Relaxed structures from a DFT study of gaseous Zr(OtBu)4; name: tetrakis(tert-butoxo)zirconium

They can include metastable forms and fragments. An ion may have rearranged or come apart. Learned potentials proposed many of the starting structures.

The neutral form of Zr(OtBu)4 (16 C, 36 H, 4 O and 1 Zr atoms, singlet), relaxed in ωB97X-D3(BJ):
57
pbc="F F F"
Zr -0.003 -0.037 0.039
C -2.62 0.715 3.068
C -1.807 -0.556 2.8
C -2.733 -1.746 2.531
C -0.866 -0.854 3.971
O -1.022 -0.341 1.649
H -3.261 0.6 3.957
H -3.261 0.943 2.201
H -1.944 1.569 3.231
H -3.367 -1.964 3.405
H -2.138 -2.642 2.296
H -3.386 -1.53 1.671
H -0.267 -1.753 3.755
H -1.43 -1.024 4.903
H -0.177 -0.009 4.127
C -1.173 2.522 -2.931
C -1.037 2.779 -1.427
C 0.022 3.852 -1.155
C -2.384 3.181 -0.821
O -0.618 1.581 -0.812
H -1.509 3.427 -3.462
H -0.204 2.209 -3.35
H -1.904 1.718 -3.112
H 0.131 4.009 -0.07
H -0.251 4.811 -1.622
H 0.997 3.531 -1.556
H -3.13 2.391 -1
H -2.283 3.319 0.267
H -2.756 4.12 -1.261
C -1.292 -3.647 -1.426
C -0.399 -2.588 -2.079
C -1.052 -2.035 -3.349
C 0.987 -3.162 -2.388
O -0.24 -1.524 -1.167
H -2.272 -3.211 -1.174
H -1.452 -4.504 -2.099
H -0.828 -4.013 -0.497
H -2.033 -1.595 -3.109
H -0.419 -1.248 -3.788
H -1.198 -2.827 -4.101
H 0.922 -4.003 -3.098
H 1.631 -2.383 -2.826
H 1.462 -3.522 -1.462
C 3.478 0.116 2.232
C 3.24 0.337 0.735
C 4.03 -0.679 -0.096
C 3.607 1.768 0.333
O 1.868 0.145 0.474
H 4.539 0.255 2.492
H 2.876 0.827 2.819
H 3.178 -0.905 2.515
H 3.827 -0.531 -1.168
H 5.114 -0.575 0.072
H 3.73 -1.704 0.174
H 3.4 1.925 -0.738
H 4.673 1.975 0.517
H 3.006 2.489 0.909

The cation of Zr(OtBu)4 (16 C, 36 H, 4 O and 1 Zr atoms, charge +1, doublet), relaxed in ωB97X-D3(BJ):
57
pbc="F F F"
Zr -0.282 -0.297 0.109
C -2.252 1.032 3.224
C -1.541 -0.319 3.166
C -2.513 -1.471 3.413
C -0.359 -0.369 4.131
O -1.021 -0.476 1.834
H -2.672 1.207 4.226
H -3.076 1.066 2.494
H -1.547 1.849 3.001
H -2.943 -1.4 4.424
H -1.995 -2.438 3.325
H -3.338 -1.443 2.684
H 0.172 -1.33 4.04
H -0.704 -0.263 5.171
H 0.35 0.446 3.918
C -2.828 2.701 -0.628
C -1.538 2.374 -1.375
C -1.784 2.216 -2.874
C -0.451 3.412 -1.097
O -1.059 1.11 -0.886
H -3.24 3.663 -0.969
H -3.585 1.92 -0.802
H -2.639 2.772 0.455
H -0.847 1.958 -3.394
H -2.166 3.154 -3.303
H -2.527 1.425 -3.061
H -0.258 3.487 -0.015
H 0.485 3.136 -1.606
H -0.762 4.404 -1.458
C -1.142 -3.447 -2.987
C -0.181 -2.522 -2.238
C 0.339 -1.344 -3.06
C 1.058 -3.384 -1.698
O -0.721 -2.127 -1.042
H -2.018 -2.87 -3.321
H -0.643 -3.869 -3.87
H -1.483 -4.265 -2.338
H -0.499 -0.69 -3.346
H 1.079 -0.754 -2.494
H 0.825 -1.706 -3.978
H 1.54 -3.761 -2.612
H 1.75 -2.744 -1.137
H 0.7 -4.218 -1.081
C 3.061 0.435 1.936
C 2.963 0.199 0.431
C 3.875 -0.944 -0.013
C 3.251 1.477 -0.355
O 1.612 -0.194 0.139
H 4.084 0.728 2.219
H 2.377 1.242 2.244
H 2.796 -0.479 2.489
H 3.772 -1.123 -1.095
H 4.928 -0.699 0.19
H 3.628 -1.869 0.53
H 3.129 1.303 -1.436
H 4.281 1.82 -0.175
H 2.562 2.28 -0.05

The anion of Zr(OtBu)4 (16 C, 36 H, 4 O and 1 Zr atoms, charge -1, doublet), relaxed in ωB97X-D3(BJ):
57
pbc="F F F"
Zr 0.03 -0.039 -0.015
C -0.688 -0.998 4.222
C -1.14 -1.257 2.775
C -2.547 -0.678 2.554
C -1.154 -2.768 2.489
O -0.235 -0.641 1.909
H -1.359 -1.479 4.956
H -0.67 0.086 4.42
H 0.333 -1.388 4.369
H -3.289 -1.135 3.232
H -2.853 -0.856 1.511
H -2.533 0.41 2.727
H -1.432 -2.929 1.436
H -1.865 -3.304 3.141
H -0.146 -3.185 2.647
C 0.26 3.466 -1.18
C 0.238 2.346 -2.232
C -0.729 2.714 -3.37
C 1.655 2.138 -2.791
O -0.196 1.156 -1.646
H 0.589 4.428 -1.611
H -0.749 3.596 -0.754
H 0.943 3.185 -0.364
H -0.764 1.896 -4.108
H -0.425 3.642 -3.885
H -1.746 2.852 -2.967
H 2.321 1.828 -1.971
H 1.642 1.335 -3.547
H 2.053 3.056 -3.259
C -0.991 -2.02 -2.98
C -2.011 -1.81 -1.85
C -2.717 -3.138 -1.528
C -3.043 -0.754 -2.278
O -1.355 -1.363 -0.701
H -0.231 -2.754 -2.664
H -1.472 -2.384 -3.905
H -0.481 -1.067 -3.191
H -1.975 -3.888 -1.208
H -3.43 -2.989 -0.699
H -3.267 -3.534 -2.399
H -3.585 -1.054 -3.193
H -3.776 -0.602 -1.468
H -2.525 0.2 -2.458
C 4.135 1.41 0.665
C 2.928 0.7 1.3
C 2.517 1.416 2.597
C 3.284 -0.763 1.61
O 1.86 0.745 0.401
H 5.01 1.419 1.339
H 4.417 0.903 -0.272
H 3.869 2.452 0.42
H 1.624 0.922 3.01
H 3.325 1.401 3.35
H 2.26 2.465 2.376
H 2.407 -1.265 2.048
H 4.132 -0.839 2.313
H 3.55 -1.287 0.677
